Relaxed structures: amorphous Ge15Sb15Se70

A learned potential made each cell by melting and quenching, and DFT then relaxed it at 0 K.

A cell of the glass, with its volume free (Ge15Sb14Se68), relaxed in r2SCAN+rVV10:
97
Lattice="14.3764 0 0 0 14.3764 0 0 0 14.3764" pbc="T T T"
Se 0.554 1.881 0.047
Se 3.422 5.094 0.362
Se 2.671 8.811 0.384
Ge 0.327 8.261 0.492
Sb 5.278 3.352 0.653
Sb 13.04 13.887 0.788
Sb 2.598 14.177 0.792
Sb 8.053 8.872 0.93
Se 8.265 13.844 1.037
Se 4.565 12.297 1.155
Se 0.755 12.401 1.255
Se 11.072 6.39 1.553
Se 5.742 8.023 1.72
Se 8.777 6.439 1.768
Se 11.682 11.956 2.051
Se 8.173 3.216 2.64
Se 0.035 8.582 2.821
Ge 2.406 8.692 2.757
Ge 9.708 13.036 2.753
Sb 12.692 3.063 2.961
Se 0.439 4.632 3.043
Se 2.319 3.224 3.061
Se 5.981 3.954 3.129
Se 13.802 0.869 3.724
Se 3.499 6.826 3.795
Se 2.956 10.761 3.836
Se 6.353 0.152 4.042
Se 8.563 11.309 3.957
Se 10.341 0.466 4.179
Sb 11.738 6.832 4.234
Se 11.437 9.403 4.177
Ge 8.236 1.559 4.318
Ge 1.421 1.736 4.674
Se 2.824 14.222 4.817
Se 4.884 9.778 4.884
Se 9.25 6.352 4.955
Se 11.703 3.702 5.334
Sb 0.117 12.083 5.26
Ge 7.2 12.692 5.302
Se 2.088 6.334 5.6
Se 0.406 9.624 6.047
Se 8.117 2.796 6.342
Se 5.531 11.379 6.41
Se 1.107 2.869 6.717
Sb 12.088 9.659 6.722
Se 12.26 12.383 6.728
Se 5.742 6.35 6.768
Se 1.918 13.175 6.788
Ge 13.146 2.945 7.056
Se 12.297 6.943 7.108
Ge 9.897 7.167 7.1
Se 8.417 13.312 7.254
Se 9.458 9.466 7.42
Se 4.956 0.854 7.491
Ge 3.518 6.755 7.488
Ge 7.342 1.003 7.658
Se 12.229 0.999 8.13
Se 3.523 8.888 8.491
Se 8.889 5.893 8.769
Sb 6.845 7.511 8.865
Sb 0.856 9.085 8.908
Se 12.981 4.378 8.967
Se 2.813 5.004 8.958
Sb 5.211 4.011 9.189
Se 4.775 13.706 9.254
Se 1.272 11.604 9.403
Sb 13.065 12.296 9.435
Se 12.471 9.78 9.564
Se 7.83 1.688 9.858
Ge 13.014 2.232 10.025
Se 9.994 12.73 10.287
Se 6.599 10.97 10.53
Se 0.828 1.503 10.613
Ge 5.825 0.797 10.826
Se 6.088 5.917 10.753
Se 1.192 7.573 11.048
Se 11.512 7.049 11.099
Sb 9.03 10.113 11.214
Se 4.413 2.642 11.272
Se 10.02 3.652 11.463
Se 11.693 2.093 11.991
Ge 13.539 7.581 12.235
Se 5.111 10.479 12.244
Se 1.041 2.967 12.438
Ge 10.574 13.008 12.538
Se 10.513 5.574 12.64
Se 12.937 13.17 12.622
Se 2.852 13.785 12.61
Se 6.693 14.024 12.678
Se 7.977 8.082 12.877
Ge 4.833 12.636 13.24
Se 13.372 9.617 13.492
Se 9.721 11.036 13.517
Sb 5.153 6.86 13.8
Se 9.853 0.459 14.005
Se 7.048 4.968 13.973
Se 14.115 6.11 14.046

A cell of the glass, with its volume free (Ge15Sb16Se72), relaxed in r2SCAN+rVV10:
103
Lattice="14.7428 0 0 0 14.7428 0 0 0 14.7428" pbc="T T T"
Se 9.91 12.233 0.032
Sb 5.898 5.909 0.125
Se 7.356 3.852 0.438
Se 0.616 4.261 0.426
Ge 12.768 8.416 0.475
Se 2.452 0.322 0.843
Sb 5.124 0.039 0.9
Se 2.53 10.402 1.03
Ge 4.758 11.12 1.464
Se 10.813 8.868 1.666
Sb 2.183 5.884 1.847
Se 6.345 9.377 1.82
Se 14.633 7.978 1.939
Se 8.21 0.883 1.975
Se 4.09 3.918 2.023
Se 10.446 1.716 2.309
Se 12.08 4.945 2.285
Sb 10.015 6.493 2.46
Sb 14.425 12.7 2.582
Se 8.174 13.465 2.718
Se 14.574 0.458 3.447
Ge 13.688 6.271 3.37
Ge 2.567 10.349 3.427
Se 4.367 11.999 3.645
Se 12.075 12.547 3.699
Se 0.922 5.096 3.993
Se 6.933 6.759 4.075
Se 3.192 8.263 4.239
Se 4.489 3.9 4.417
Sb 5.891 9.199 4.406
Se 0.614 11.124 4.49
Se 10.821 1.509 4.598
Ge 12.589 14.654 4.636
Se 8.363 10.696 4.655
Se 4.383 1.652 4.898
Se 10.394 7.326 4.888
Se 7.211 13.802 5.012
Se 12.716 7.639 5.061
Se 6.784 1.266 5.233
Se 13.094 3.948 5.77
Se 9.445 4.667 6.214
Sb 0.079 2.067 6.531
Sb 7.622 6.473 6.583
Se 3.48 13.217 6.71
Ge 8.615 11.187 6.899
Se 13.063 0.137 6.972
Se 5.775 4.709 7.21
Se 10.479 12.651 7.213
Se 12.927 9.976 7.36
Sb 1.027 12.724 7.485
Se 8.616 2.994 7.739
Ge 13.717 5.108 7.717
Se 0.523 6.962 7.709
Se 6.803 12.357 8.032
Se 9.196 9.354 8.326
Se 5.02 1.595 8.488
Se 10.649 2.182 8.536
Se 11.864 6.269 8.66
Ge 13.419 8.1 8.706
Se 8.202 14.235 8.692
Ge 3.592 14.44 8.746
Se 0.07 3.304 8.809
Se 5.62 9.406 8.801
Sb 11.16 10.904 9.035
Se 1.276 0.094 9.07
Se 4.104 7.612 9.107
Se 1.649 10.825 9.196
Ge 5.556 5.72 9.347
Se 6.718 0.775 9.948
Se 7.708 6.449 10.138
Se 4.516 13.354 10.647
Se 4.636 3.976 10.71
Se 13.108 1.418 10.899
Sb 11.159 3.23 10.875
Se 13.718 8.832 10.921
Sb 1.235 7.512 11.014
Ge 2.749 11.858 11
Se 8.241 4.344 11.122
Se 0.301 5.089 11.41
Sb 6.025 9.468 11.361
Se 7.44 11.629 11.515
Se 12.027 12.843 11.63
Se 9.382 1.637 12.017
Se 1.928 1.778 12.046
Se 3.634 10.055 12.268
Se 10.402 9.397 12.429
Se 0.999 12.606 12.47
Se 4.129 5.194 12.695
Ge 12.437 0.159 12.753
Ge 11.527 11.266 13.336
Ge 1.353 14.705 13.441
Se 5.479 1.334 13.47
Sb 9.167 4.849 13.587
Ge 14.74 5.913 13.591
Se 1.441 7.783 13.616
Se 12.47 6.66 13.665
Sb 8.348 10.472 13.687
Se 7.958 7.12 13.771
Se 10.618 1.138 13.94
Sb 3.303 2.769 14.054
Se 13.543 10.515 14.362
Se 5.479 12.516 14.443
Se 13.978 0.203 14.549

A cell of the glass, with its volume free (Ge15Sb14Se68), relaxed in r2SCAN+rVV10:
97
Lattice="14.2926 0 0 0 14.2926 0 0 0 14.2926" pbc="T T T"
Se 4.817 11.144 0.132
Se 8.162 1.277 0.28
Se 10.212 9.676 0.563
Sb 10.726 1.411 0.776
Ge 10.089 5.262 0.84
Se 0.466 5.525 0.82
Sb 12.528 11.277 0.883
Se 5.651 4.464 1.012
Sb 5.309 8.727 1.023
Se 0.016 9.288 0.976
Ge 13.166 7.224 1.255
Se 2.382 2.486 1.768
Se 2.422 6.448 1.773
Se 5.064 0.167 1.941
Se 8.523 6.563 2.121
Se 11.034 3.578 2.216
Se 0.132 13.073 2.165
Ge 7.457 0.286 2.252
Ge 3.639 4.426 2.322
Se 7.13 9.86 2.53
Se 7.274 4.676 2.731
Se 8.817 12.7 2.817
Se 2.736 9.998 3.121
Se 12.094 7.244 3.359
Se 0.789 2.881 3.479
Se 11.695 11.035 3.571
Ge 13.059 13.031 4.01
Se 11.71 0.69 4.158
Se 7.811 1.555 4.241
Sb 13.619 9.172 4.191
Se 3.993 11.653 4.207
Ge 5.861 10.187 4.484
Se 4.227 4.343 4.618
Se 1.379 6.841 4.98
Sb 9.426 13.959 5.021
Ge 2.941 8.614 5.085
Ge 2.397 2.904 5.227
Se 5.218 7.987 5.181
Se 3.703 0.968 5.652
Se 13.61 4.534 5.747
Se 8.407 5.369 5.867
Se 9.084 10.417 5.968
Se 6.968 11.468 6.146
Se 13.995 12.387 6.105
Se 10.431 6.496 6.465
Se 12.705 8.849 6.623
Se 2.229 9.714 7.043
Se 0.153 0.184 7.071
Se 10.623 2.623 7.103
Se 1.125 3.733 7.124
Ge 11.844 4.669 7.348
Sb 0.637 7.67 7.37
Ge 2.51 0.138 7.529
Ge 8.52 3.689 7.531
Se 6.73 2.189 7.563
Se 11.221 13.667 8.119
Se 9.528 10.033 8.231
Se 3.596 12.52 8.393
Sb 8.595 7.654 8.716
Se 3.37 5.992 9.114
Se 2.495 1.692 9.339
Se 5.569 13.637 9.383
Se 12.648 5.239 9.451
Se 0.18 11.894 9.556
Se 6.216 8.824 9.697
Se 8.641 4.315 9.827
Sb 11.87 11.754 9.841
Ge 7.267 2.315 9.922
Sb 10.848 1.122 9.975
Se 13.444 2.021 9.971
Sb 12.394 7.924 9.965
Se 8.033 0.281 10.687
Ge 4.284 0.894 10.702
Sb 5.389 6.408 10.747
Se 9.92 7.657 10.924
Ge 2.121 5.862 11.158
Se 5.411 2.94 11.258
Se 0.13 7.107 11.598
Sb 0.741 10.341 11.623
Se 8.629 11.276 11.756
Se 11.722 13.525 11.835
Sb 0.097 14.213 11.791
Ge 6.72 9.837 11.851
Se 1.985 3.687 12.045
Sb 13.643 3.542 12.123
Se 12.521 9.759 12.051
Se 4.566 10.794 12.133
Se 3.717 6.977 12.583
Se 3.478 0.016 12.794
Se 10.618 2.815 12.817
Se 8.908 4.368 13.266
Se 7.083 8.098 13.414
Se 0.731 12.154 13.483
Se 13.85 1.525 13.804
Se 11.654 6.538 13.868
Se 9.023 11.524 14.088
Se 4.808 1.437 14.265

A cell of the glass, with its volume free (Ge15Sb16Se72), relaxed in r2SCAN+rVV10:
103
Lattice="14.8257 0 0 0 14.8257 0 0 0 14.8257" pbc="T T T"
Se 1.964 4.665 0.144
Se 7.913 8.382 0.129
Se 5.894 14.159 0.384
Sb 3.34 2.445 0.597
Se 9.614 0.181 0.933
Sb 12.779 7.773 0.982
Se 1.418 0.775 1.157
Se 10.513 6.559 1.492
Se 4.77 7.866 1.75
Se 14.163 12.231 1.773
Se 13.943 5.627 1.943
Se 8.273 11.555 1.869
Ge 7.721 13.91 1.906
Sb 7.185 7.046 2.207
Se 3.027 11.593 2.157
Sb 0.437 2.775 2.526
Se 11.069 2.984 2.81
Ge 11.825 5.222 2.935
Se 12.18 11.652 2.893
Se 6.731 3.599 3.061
Ge 0.92 11.006 3.05
Se 3.458 6.584 3.257
Se 0.511 8.652 3.267
Se 2.687 3.378 3.514
Se 5.558 1.616 3.654
Se 7.247 0.016 4.038
Ge 7.541 10.747 3.955
Se 8.181 8.49 4.136
Se 2.393 8.155 4.637
Se 5.342 11.213 4.735
Ge 11.936 2.044 4.832
Se 8.187 4.037 4.838
Se 14.293 2.021 4.901
Se 3.357 14.387 4.89
Se 10.715 14.804 4.882
Sb 12.791 13.184 4.959
Se 1.083 13.903 5.085
Se 11.689 5.982 5.18
Se 0.891 11.548 5.332
Sb 14.293 6.199 5.609
Sb 11.881 9.247 5.594
Se 8.763 11.932 5.686
Se 7.042 5.446 6.33
Ge 6.544 11.978 6.65
Se 11.234 3.158 6.83
Sb 3.422 4.8 6.83
Se 12.021 11.564 6.844
Se 13.955 8.4 6.927
Se 9.995 8.294 7.158
Ge 3.861 13.916 7.157
Se 6.215 14.196 7.416
Se 1.265 3.486 7.57
Se 3.461 11.63 7.65
Se 13.34 0.218 7.779
Se 14.584 5.223 7.976
Sb 10.797 0.948 8.133
Ge 6.864 4.119 8.32
Se 3.309 6.939 8.321
Se 6.715 10.314 8.321
Sb 9.34 10.468 8.316
Se 8.021 2.171 8.632
Se 2.512 0.195 8.724
Se 14.789 11.756 8.704
Se 4.56 3.426 8.768
Se 11.329 5.55 9.646
Ge 13.566 13.533 9.594
Sb 2.192 12.627 9.746
Se 12.613 9.13 9.927
Se 7.37 5.769 9.957
Sb 13.919 2.213 10.482
Sb 3.839 5.664 10.51
Se 4.441 9.959 10.542
Se 11.429 12.908 10.477
Se 11.37 1.685 10.643
Sb 9.354 4.12 10.71
Se 8.83 8.968 10.699
Se 0.932 8.838 10.823
Se 1.366 5.18 11.03
Se 14.777 14.651 11.295
Sb 11.069 7.417 11.374
Ge 11.923 10.804 11.418
Se 6.877 12.767 11.484
Se 3.106 8.421 11.729
Ge 4.945 11.626 12.262
Se 9.762 10.332 12.398
Se 7.321 1.749 12.503
Se 3.054 2.046 12.687
Se 3.567 13.53 12.672
Se 13.942 3.069 12.943
Ge 1.421 3.693 12.89
Ge 14.671 9.029 12.936
Se 9.503 5.41 13.109
Sb 7.243 6.614 13.12
Se 13.354 10.987 13.318
Se 1.639 12.34 13.302
Ge 7.289 14.3 13.293
Se 13.526 6.974 13.388
Se 9.509 13.632 13.861
Se 4.985 10.342 14.245
Se 5.959 4.645 14.455
Se 7.456 2.86 14.623
Se 1.356 8.821 14.754
Ge 2.709 10.796 14.784

A cell of the glass, with its volume free (Ge15Sb14Se68), relaxed in r2SCAN+rVV10:
97
Lattice="14.3529 0 0 0 14.3529 0 0 0 14.3529" pbc="T T T"
Sb 13.523 8.503 0.25
Se 11.684 10.358 0.284
Se 3.167 10.562 0.284
Ge 5.391 11.443 0.516
Se 5.161 2.624 0.663
Se 7.384 5.752 0.841
Se 1.586 14.046 0.785
Sb 8.305 1.501 1.247
Se 10.594 2.768 1.209
Se 3.382 5.984 1.32
Se 5.287 13.687 1.252
Ge 1.936 4.056 1.44
Se 9.085 13.319 1.391
Ge 5.364 4.697 1.706
Se 0.282 12.393 1.839
Se 6.693 10.47 2.26
Se 14.215 4.759 2.364
Ge 7.095 12.818 2.573
Se 8.357 6.701 2.784
Se 13.306 8.354 2.873
Se 2.646 2.428 2.991
Se 13.424 1.096 3.108
Ge 11.354 2.254 3.36
Se 1.141 9 3.373
Se 12.035 11.787 3.764
Sb 8.183 4.347 3.893
Se 3.792 11.202 3.861
Se 5.567 4.535 4.053
Sb 0.413 3.059 4.262
Se 5.913 1.296 4.491
Se 2.056 7.037 4.465
Se 11.698 4.277 4.585
Se 9.045 9.822 4.554
Se 9.984 0.891 4.719
Se 6.885 13.494 4.857
Sb 1.53 11.445 5.068
Se 5.73 8.11 5.335
Sb 12.129 13.841 5.43
Ge 11.05 10.673 5.593
Se 0.262 6.222 5.704
Ge 4.619 10.147 5.846
Se 2.201 14.319 5.999
Sb 10.493 7.184 6.23
Ge 4.32 1.123 6.299
Se 8.395 4.957 6.371
Se 12.458 8.991 6.436
Ge 7.569 9.262 6.359
Sb 10.656 3.529 6.908
Se 13.301 2.017 7.072
Se 3.447 3.192 7.072
Se 2.543 10.161 7.068
Se 6.321 11.108 7.195
Se 10.684 12.349 7.186
Se 3.345 6.784 7.688
Se 5.551 3.947 7.79
Se 11.727 5.699 7.951
Ge 1.014 6.492 7.966
Se 8.821 8.177 8.017
Se 5.375 0.112 8.203
Se 14.095 12.407 8.183
Sb 2.222 13.273 8.509
Se 9.052 0.113 8.615
Sb 13.448 0.455 8.975
Se 0.171 8.433 9.062
Se 0.744 4.442 9.161
Ge 6.099 2.151 9.262
Se 8.498 2.25 9.504
Se 8.432 10.973 9.74
Ge 3.643 7.126 9.983
Se 5.7 8.304 9.959
Se 1.323 0.844 10.101
Se 8.071 13.193 10.437
Se 3.629 11.345 10.621
Se 11.62 0.969 10.745
Se 7.957 5.075 10.653
Se 1.695 8.324 10.875
Se 11.666 8.667 10.895
Se 13.831 5.053 11.002
Se 5.037 2.113 11.351
Se 3.592 5.271 11.443
Se 10.07 4.908 11.678
Sb 9.982 10.459 11.828
Se 3.873 13.262 11.939
Sb 4.759 9.428 12.105
Ge 10.569 7.146 12.354
Se 0.289 11.653 12.398
Se 12.941 1.222 12.666
Sb 1.381 5.688 12.743
Sb 6.661 3.607 12.787
Se 6.594 11.086 12.845
Se 8.387 1.641 13.023
Se 8.703 8.463 12.952
Ge 2.254 12.478 13.488
Se 1.579 3.216 13.621
Se 11.857 14.064 14.077
Se 11.987 6.456 14.193
Ge 13.223 12.119 14.247

A cell of the glass, with its volume free (Ge15Sb16Se72), relaxed in r2SCAN+rVV10:
103
Lattice="14.7333 0 0 0 14.7333 0 0 0 14.7333" pbc="T T T"
Se 13.834 1.379 0.146
Se 10.954 7.632 0.06
Se 10.708 11.598 0.159
Se 10.098 0.446 0.282
Se 14.708 6.78 0.445
Sb 8.113 11.504 0.393
Ge 2.352 11.778 0.497
Se 2.94 1.237 0.634
Se 6.672 2.024 0.746
Se 2.037 9.486 1.006
Ge 10.984 9.582 1.382
Ge 0.902 0.469 1.461
Se 8.508 5.755 1.53
Ge 7.695 7.978 1.473
Se 4.467 12.214 1.463
Se 0.485 12.86 1.522
Ge 11.974 1.018 1.583
Ge 8.443 1.106 1.88
Sb 6.095 5.15 2.343
Se 5.514 7.721 2.313
Se 11.377 3.208 2.351
Sb 4.772 0.583 2.54
Se 12.977 10.184 2.475
Sb 14.554 8.121 2.763
Se 9.094 9.399 2.854
Sb 14.107 4.345 3.141
Se 7.797 13.897 3.138
Se 12.254 14.041 3.237
Se 12.446 6.565 3.284
Se 1.782 5.468 3.355
Se 9.362 2.661 3.502
Se 0.767 1.636 3.567
Ge 3.786 11.977 3.799
Se 4.273 2.624 4.223
Se 1.691 10.846 4.156
Se 5.816 10.852 4.301
Se 3.467 14.123 4.599
Ge 13.717 0.5 4.691
Se 6.463 5.304 4.94
Se 6.439 2.941 5.116
Sb 8.974 14.413 5.442
Ge 2.022 6.219 5.611
Se 9.728 6.616 5.582
Se 3.714 7.904 5.572
Se 9.417 11.768 5.641
Se 13.94 3.89 5.717
Se 12.376 2.161 5.756
Se 12.037 7.013 5.76
Se 0.425 13.885 5.986
Se 0.149 7.42 6.293
Se 13.234 10.688 6.347
Sb 1.875 9.6 6.455
Se 6.564 14.555 6.453
Se 6.946 8.636 6.811
Sb 6.453 11.225 6.803
Sb 9.284 4.155 6.987
Se 2.717 4.426 7.064
Ge 13.749 12.713 7.469
Ge 10.388 11.903 7.814
Se 4.017 10.926 7.912
Se 11.734 13.852 8.005
Se 11.875 10.043 8.222
Se 9.339 1.629 8.309
Sb 9.227 7.735 8.282
Ge 7.079 1.068 8.445
Se 5.498 2.832 8.537
Se 11.481 4.364 8.472
Se 11.87 6.627 8.489
Sb 4.684 8.389 8.507
Se 14.33 1.307 8.574
Se 7.954 5.516 8.745
Se 1.176 4.63 8.806
Se 3.242 14.412 9.043
Se 8.632 12.008 9.368
Se 0.294 12.241 9.404
Ge 1.002 14.522 9.717
Se 2.082 8.46 9.876
Se 4.634 5.752 10.224
Ge 2.3 6.156 10.279
Se 6.563 -0.001 10.489
Sb 4.423 1.48 10.494
Se 6.224 9.268 10.511
Sb 13.806 2.315 10.941
Se 9.06 7.98 10.995
Se 10.826 9.447 11.26
Se 10.068 2.675 11.417
Sb 10.063 11.992 11.585
Se 11.656 0.989 11.676
Se 0.688 0.525 11.949
Se 12.847 6.309 11.945
Sb 4.936 7.651 12.045
Se 1.614 5.078 12.342
Se 7.769 12.346 12.674
Se 2.441 11.666 12.864
Se 6.8 6.135 13.055
Se 13.751 9.97 13.143
Sb 1.53 9.209 13.186
Se 10.26 3.945 13.418
Se 12.507 4.481 13.434
Se 5.17 4.492 13.737
Ge 13.077 7.806 13.784
Se 3.143 5.619 14.067
Se 7.597 9.146 14.142
